Relaxed surfaces of AlGe2Ru3 (Cmmm)

Miller indices refer to the conventional cell with roughly a = 12.7 Å, b = 4.2 Å, c = 3.0 Å. A slab's termination, or an adsorbate's site, needn't be the most stable one. Unless it was free, the lattice is the bulk crystal's, which may come from another functional.

A (100) slab (2 Al, 4 Ge and 6 Ru atoms), relaxed in RPBE:
12
Lattice="3.0407 0 0 0 4.2642 0 0 0 25.2818" pbc="T T F"
Ru 1.52 0 7.31
Ge 0 2.132 7.254
Al 0 0 9.401
Ru 1.52 2.132 9.447
Ge 0 2.132 11.501
Ru 1.52 0 11.616
Ru 1.52 2.132 13.666
Ge 0 0 13.78
Ru 1.52 0 15.835
Al 0 2.132 15.881
Ge 0 0 18.027
Ru 1.52 2.132 17.972

A (100) slab with H added as an adsorbate (4 Al, 8 Ge, 1 H and 12 Ru atoms), relaxed in RPBE with the first 16 atoms held:
25
Lattice="3.0407 4.2642 0 -3.0407 4.2642 0 0 0 25.2818" pbc="T T F"
Ge 0 2.132 6.004
Ge 0 6.396 6.004
Ru -1.52 4.264 6.06
Ru 1.52 4.264 6.06
Al 0 0 8.151
Ru -1.52 2.132 8.197
Ru 1.52 2.132 8.197
Al 0 4.264 8.151
Ge 0 2.132 10.251
Ge 0 6.396 10.251
Ru -1.52 4.264 10.366
Ru 1.52 4.264 10.366
Ru -1.52 2.132 12.416
Ru 1.52 2.132 12.416
Ge 0 0 12.53
Ge 0 4.264 12.53
Al -0.017 2.132 14.625
Ru -1.52 4.276 14.592
Ru 1.52 4.253 14.592
Al 0.017 6.396 14.625
Ru -1.52 2.133 16.7
Ge -0.001 0.001 16.793
Ru 1.52 2.132 16.785
Ge 0.001 4.265 16.793
H 1.52 2.146 18.411

A (100) slab with H added as an adsorbate (4 Al, 8 Ge, 1 H and 12 Ru atoms), relaxed in RPBE with the first 16 atoms held:
25
Lattice="3.0407 4.2642 0 -3.0407 4.2642 0 0 0 25.2818" pbc="T T F"
Ge 0 2.132 6.004
Ge 0 6.396 6.004
Ru -1.52 4.264 6.06
Ru 1.52 4.264 6.06
Al 0 0 8.151
Ru -1.52 2.132 8.197
Ru 1.52 2.132 8.197
Al 0 4.264 8.151
Ge 0 2.132 10.251
Ge 0 6.396 10.251
Ru -1.52 4.264 10.366
Ru 1.52 4.264 10.366
Ru -1.52 2.132 12.416
Ru 1.52 2.132 12.416
Ge 0 0 12.53
Ge 0 4.264 12.53
Al 0 2.132 14.624
Ru -1.52 4.264 14.599
Ru 1.52 4.264 14.599
Al 0 6.396 14.608
Ru -1.415 2.132 16.765
Ru 1.415 2.132 16.765
Ge 0 4.382 16.761
Ge 0 8.41 16.761
H 0 2.132 17.939

A (100) slab with S added as an adsorbate (4 Al, 8 Ge, 12 Ru and 1 S atoms), relaxed in RPBE with the first 16 atoms held:
25
Lattice="3.0407 4.2642 0 -3.0407 4.2642 0 0 0 25.2818" pbc="T T F"
Ge 0 2.132 6.004
Ge 0 6.396 6.004
Ru -1.52 4.264 6.06
Ru 1.52 4.264 6.06
Al 0 0 8.151
Ru -1.52 2.132 8.197
Ru 1.52 2.132 8.197
Al 0 4.264 8.151
Ge 0 2.132 10.251
Ge 0 6.396 10.251
Ru -1.52 4.264 10.366
Ru 1.52 4.264 10.366
Ru -1.52 2.132 12.416
Ru 1.52 2.132 12.416
Ge 0 0 12.53
Ge 0 4.264 12.53
Al 0 2.152 14.572
Ru -1.539 4.263 14.628
Ru 1.539 4.263 14.628
Al 0 6.368 14.608
Ru -1.425 6.365 16.733
Ru 1.425 6.365 16.733
Ge 0 0.251 16.795
Ge 0 4.143 16.762
S 0 7.174 18.455

A (100) slab with S added as an adsorbate (4 Al, 8 Ge, 12 Ru and 1 S atoms), relaxed in RPBE with the first 16 atoms held:
25
Lattice="3.0407 4.2642 0 -3.0407 4.2642 0 0 0 25.2818" pbc="T T F"
Ge 0 2.132 6.004
Ge 0 6.396 6.004
Ru -1.52 4.264 6.06
Ru 1.52 4.264 6.06
Al 0 0 8.151
Ru -1.52 2.132 8.197
Ru 1.52 2.132 8.197
Al 0 4.264 8.151
Ge 0 2.132 10.251
Ge 0 6.396 10.251
Ru -1.52 4.264 10.366
Ru 1.52 4.264 10.366
Ru -1.52 2.132 12.416
Ru 1.52 2.132 12.416
Ge 0 0 12.53
Ge 0 4.264 12.53
Al 0 2.132 14.57
Ru -1.52 4.264 14.623
Ru 1.52 4.264 14.623
Al 0 6.396 14.655
Ge 0 0.15 16.731
Ge 0 4.114 16.731
Ru -1.42 6.396 16.85
Ru 1.42 6.396 16.85
S 0 6.396 18.678
